Relaxed structures: R3m InSe(0001) on F-43m BAs(110)

5 cells of InSe(0001) on 4 of BAs(110), with [10-10] along [1-10]; the film is strained by −2.9% and −4.9% in the plane and +2.6% along its normal. The learned potential PET-MAD placed the film on the substrate, for up to three pairs of terminations. DFT then relaxed up to 6 Å on each side of the interface, with the rest of the substrate held and the rest of the film rigid, and the same atoms of each slab alone.

The interface (56 As, 56 B, 30 In and 30 Se atoms), relaxed in r2SCAN+rVV10:
172
Lattice="-6.7606 0 0 -3.3803 -9.5609 0 0 0 61.44" pbc="T T F"
As -6.764 -8.444 6.638
As -3.384 -8.444 6.638
As -6.764 -3.664 6.638
As -3.384 -3.664 6.638
B -8.454 -7.442 7.165
B -5.073 -7.442 7.165
B -5.073 -2.662 7.165
B -1.693 -2.662 7.165
As -8.451 -5.95 8.48
As -5.071 -5.95 8.48
B -6.762 -4.785 8.464
B -3.381 -4.785 8.464
As -5.071 -1.169 8.48
As -1.69 -1.169 8.48
B -3.381 -0.005 8.464
B -0.001 -0.005 8.464
As -6.758 -8.373 10.166
As -3.378 -8.373 10.166
B -8.448 -7.178 10.183
B -5.068 -7.178 10.183
As -6.758 -3.592 10.166
As -3.378 -3.592 10.166
B -5.068 -2.397 10.183
B -1.688 -2.397 10.183
As -8.451 -5.976 11.858
As -5.07 -5.976 11.858
B -6.761 -4.78 11.858
B -3.38 -4.78 11.858
As -5.07 -1.195 11.858
As -1.69 -1.195 11.858
B -3.38 0 11.858
B 0 0 11.858
As -6.761 -8.366 13.548
As -3.38 -8.366 13.548
B -8.451 -7.171 13.548
B -5.07 -7.171 13.548
As -6.761 -3.585 13.548
As -3.38 -3.585 13.548
B -5.07 -2.39 13.548
B -1.69 -2.39 13.548
As -8.451 -5.976 15.238
As -5.07 -5.976 15.238
B -6.761 -4.78 15.238
B -3.38 -4.78 15.238
As -5.07 -1.195 15.238
As -1.69 -1.195 15.238
B -3.38 0 15.238
B 0 0 15.238
As -6.761 -8.366 16.928
As -3.38 -8.366 16.928
B -8.451 -7.171 16.928
B -5.07 -7.171 16.928
As -6.761 -3.585 16.928
As -3.38 -3.585 16.928
B -5.07 -2.39 16.928
B -1.69 -2.39 16.928
As -8.451 -5.976 18.619
As -5.07 -5.976 18.619
B -6.761 -4.78 18.619
B -3.38 -4.78 18.619
As -5.07 -1.195 18.619
As -1.69 -1.195 18.619
B -3.38 0 18.619
B 0 0 18.619
As -6.761 -8.366 20.309
As -3.38 -8.366 20.309
B -8.451 -7.171 20.309
B -5.07 -7.171 20.309
As -6.761 -3.585 20.309
As -3.38 -3.585 20.309
B -5.07 -2.39 20.309
B -1.69 -2.39 20.309
As -8.451 -5.976 21.999
As -5.07 -5.976 21.999
B -6.761 -4.78 21.999
B -3.38 -4.78 21.999
As -5.07 -1.195 21.999
As -1.69 -1.195 21.999
B -3.38 0 21.999
B 0 0 21.999
As -6.761 -8.366 23.689
As -3.38 -8.366 23.689
B -8.451 -7.171 23.689
B -5.07 -7.171 23.689
As -6.761 -3.585 23.689
As -3.38 -3.585 23.689
B -5.07 -2.39 23.689
B -1.69 -2.39 23.689
As -8.453 -5.98 25.384
As -5.07 -5.98 25.384
B -6.762 -4.791 25.364
B -3.381 -4.789 25.366
As -5.072 -1.2 25.384
As -1.691 -1.2 25.384
B -6.762 -0.009 25.365
B -3.381 -0.009 25.366
As -6.763 -8.342 27.066
As -3.383 -8.348 27.07
B -8.454 -7.174 27.073
B -5.072 -7.173 27.072
As -6.763 -3.565 27.067
As -3.383 -3.565 27.07
B -5.073 -2.393 27.072
B -1.692 -2.394 27.072
B -6.763 -5.066 28.385
B -3.384 -5.065 28.39
B -6.763 -0.288 28.391
B -3.383 -0.28 28.384
As -8.454 -6.071 28.912
As -5.073 -6.072 28.913
As -5.069 -1.29 28.912
As -1.698 -1.29 28.911
Se -3.382 -7.765 32.009
Se -3.387 -3.925 31.996
Se -3.385 -0.085 32.043
Se -6.76 -5.826 32.091
Se -6.758 -2.025 32.067
In -5.595 -7.753 33.401
In -2.262 -5.839 33.38
In -5.59 -3.917 33.417
In -2.245 -2.021 33.38
In -5.621 -0.093 33.4
In -5.619 -7.751 36.174
In -2.248 -5.838 36.165
In -5.617 -3.924 36.181
In -2.246 -2.015 36.165
In -5.622 -0.099 36.173
Se -3.388 -7.75 37.525
Se -6.768 -5.837 37.525
Se -3.388 -3.925 37.525
Se -6.768 -2.013 37.525
Se -3.388 -0.101 37.525
Se -7.893 -7.747 40.691
Se -4.512 -5.835 40.691
Se -7.893 -3.923 40.691
Se -4.512 -2.011 40.691
Se -1.132 -0.099 40.691
In -3.368 -7.747 42.045
In -6.748 -5.835 42.045
In -3.368 -3.923 42.045
In -6.748 -2.011 42.045
In -3.368 -0.098 42.045
In -3.37 -7.75 44.821
In -6.75 -5.838 44.821
In -3.37 -3.926 44.821
In -6.75 -2.014 44.821
In -3.37 -0.102 44.821
Se -7.895 -7.75 46.176
Se -4.514 -5.837 46.176
Se -7.895 -3.925 46.176
Se -4.514 -2.013 46.176
Se -1.134 -0.101 46.176
Se -5.639 -7.747 49.342
Se -2.259 -5.835 49.342
Se -5.639 -3.923 49.342
Se -2.259 -2.011 49.342
Se -5.639 -0.099 49.342
In -7.875 -7.747 50.696
In -4.495 -5.835 50.696
In -7.875 -3.923 50.696
In -4.495 -2.011 50.696
In -1.114 -0.098 50.696
In -7.88 -7.752 53.472
In -4.5 -5.839 53.472
In -7.88 -3.927 53.472
In -4.5 -2.015 53.472
In -1.12 -0.103 53.472
Se -5.646 -7.753 54.826
Se -2.265 -5.84 54.826
Se -5.646 -3.928 54.826
Se -2.265 -2.016 54.826
Se -5.646 -0.104 54.826

The strained slab of R3m InSe(0001) alone (30 In and 30 Se atoms), relaxed in r2SCAN+rVV10:
60
Lattice="-6.7606 0 0 -3.3803 -9.5609 0 0 0 35.84" pbc="T T F"
Se -3.39 -7.752 6.53
Se -6.77 -5.84 6.529
Se -3.389 -3.926 6.529
Se -6.769 -2.016 6.529
Se -3.389 -0.103 6.529
In -5.625 -7.752 7.884
In -2.244 -5.84 7.884
In -5.625 -3.929 7.884
In -2.243 -2.015 7.885
In -5.625 -0.104 7.884
In -5.622 -7.749 10.658
In -2.241 -5.837 10.658
In -5.622 -3.924 10.658
In -2.241 -2.012 10.658
In -5.622 -0.1 10.659
Se -3.387 -7.748 12.01
Se -6.767 -5.836 12.01
Se -3.387 -3.924 12.01
Se -6.767 -2.012 12.01
Se -3.387 -0.1 12.01
Se -7.892 -7.746 15.175
Se -4.512 -5.834 15.175
Se -7.892 -3.922 15.175
Se -4.512 -2.01 15.175
Se -1.131 -0.097 15.175
In -3.367 -7.746 16.529
In -6.748 -5.834 16.529
In -3.367 -3.922 16.529
In -6.748 -2.009 16.529
In -3.367 -0.097 16.529
In -3.369 -7.749 19.306
In -6.749 -5.837 19.306
In -3.369 -3.925 19.306
In -6.749 -2.013 19.306
In -3.369 -0.101 19.306
Se -7.894 -7.748 20.661
Se -4.514 -5.836 20.661
Se -7.894 -3.924 20.661
Se -4.514 -2.012 20.661
Se -1.133 -0.1 20.661
Se -5.638 -7.746 23.826
Se -2.258 -5.834 23.826
Se -5.638 -3.922 23.826
Se -2.258 -2.01 23.826
Se -5.638 -0.097 23.826
In -7.874 -7.746 25.181
In -4.494 -5.834 25.181
In -7.874 -3.922 25.181
In -4.494 -2.009 25.181
In -1.114 -0.097 25.181
In -7.88 -7.75 27.957
In -4.5 -5.838 27.957
In -7.88 -3.926 27.957
In -4.5 -2.014 27.957
In -1.119 -0.102 27.957
Se -5.645 -7.751 29.311
Se -2.265 -5.839 29.311
Se -5.645 -3.927 29.311
Se -2.265 -2.015 29.311
Se -5.645 -0.103 29.311
